Relaxed crystal structures

CaMnP4O12 (C2/c), relaxed in r2SCAN+U:
{"group": "C2/c", "cell": {"a": 12.406, "b": 8.751, "c": 10.178, "beta": 119.22}, "sites": [["Ca", "4e", 0, 0.5453, 0.25], ["Mn", "4c", 0.25, 0.25, 0], ["P", "8f", 0.0041, 0.2224, 0.4726], ["P", "8f", 0.1902, 0.0034, 0.6933], ["O", "8f", 0.0393, 0.3596, 0.4189], ["O", "8f", 0.051, 0.2436, 0.9253], ["O", "8f", 0.0878, 0.1211, 0.1702], ["O", "8f", 0.1217, 0.1129, 0.5504], ["O", "8f", 0.2109, 0.4248, 0.8269], ["O", "8f", 0.2271, 0.0851, 0.8355]]}

MnO (I-4m2), relaxed in r2SCAN+U:
{"group": "I-4m2", "cell": {"a": 3.404, "c": 4.555}, "sites": [["Mn", "2a", 0, 0, 0], ["O", "2c", 0, 0.5, 0.25]]}

CaMn3O4 (Pm-3m), relaxed in r2SCAN+U:
{"group": "Pm-3m", "cell": {"a": 4.533}, "sites": [["Ca", "1a", 0, 0, 0], ["Mn", "3c", 0, 0.5, 0.5], ["O", "1b", 0.5, 0.5, 0.5], ["O", "3d", 0.5, 0, 0]]}

CaMnO3 (R-3c), relaxed in r2SCAN+U:
{"group": "R-3c", "cell": {"a": 5.298, "c": 12.719}, "sites": [["Ca", "6a", 0, 0, 0.25], ["Mn", "6b", 0, 0, 0], ["O", "18e", 0.5639, 0, 0.25]]}

CaMn2O4 (Fddd), relaxed in r2SCANh:
{"group": "Fddd", "origin": 2, "cell": {"a": 6.829, "b": 9.048, "c": 10.581}, "sites": [["Ca", "8a", 0.125, 0.125, 0.125], ["Mn", "16d", 0.5, 0.5, 0.5], ["O", "32h", 0.0233, 0.2914, 0.9811]]}

CaMn2O4 (Fddd), relaxed in r2SCAN+U:
{"group": "Fddd", "origin": 2, "cell": {"a": 6.875, "b": 9.093, "c": 10.583}, "sites": [["Ca", "8a", 0.125, 0.125, 0.125], ["Mn", "16d", 0.5, 0.5, 0.5], ["O", "32h", 0.0234, 0.2909, 0.981]]}

CaMn2O4 (Fdd2), relaxed in r2SCAN+U:
{"group": "Fdd2", "cell": {"a": 9.108, "b": 10.786, "c": 6.794}, "sites": [["Ca", "8a", 0, 0, 0], ["Mn", "16b", 0.1083, 0.1105, 0.589], ["O", "16b", 0.064, 0.1176, 0.3123], ["O", "16b", 0.1015, 0.4027, 0.1126]]}
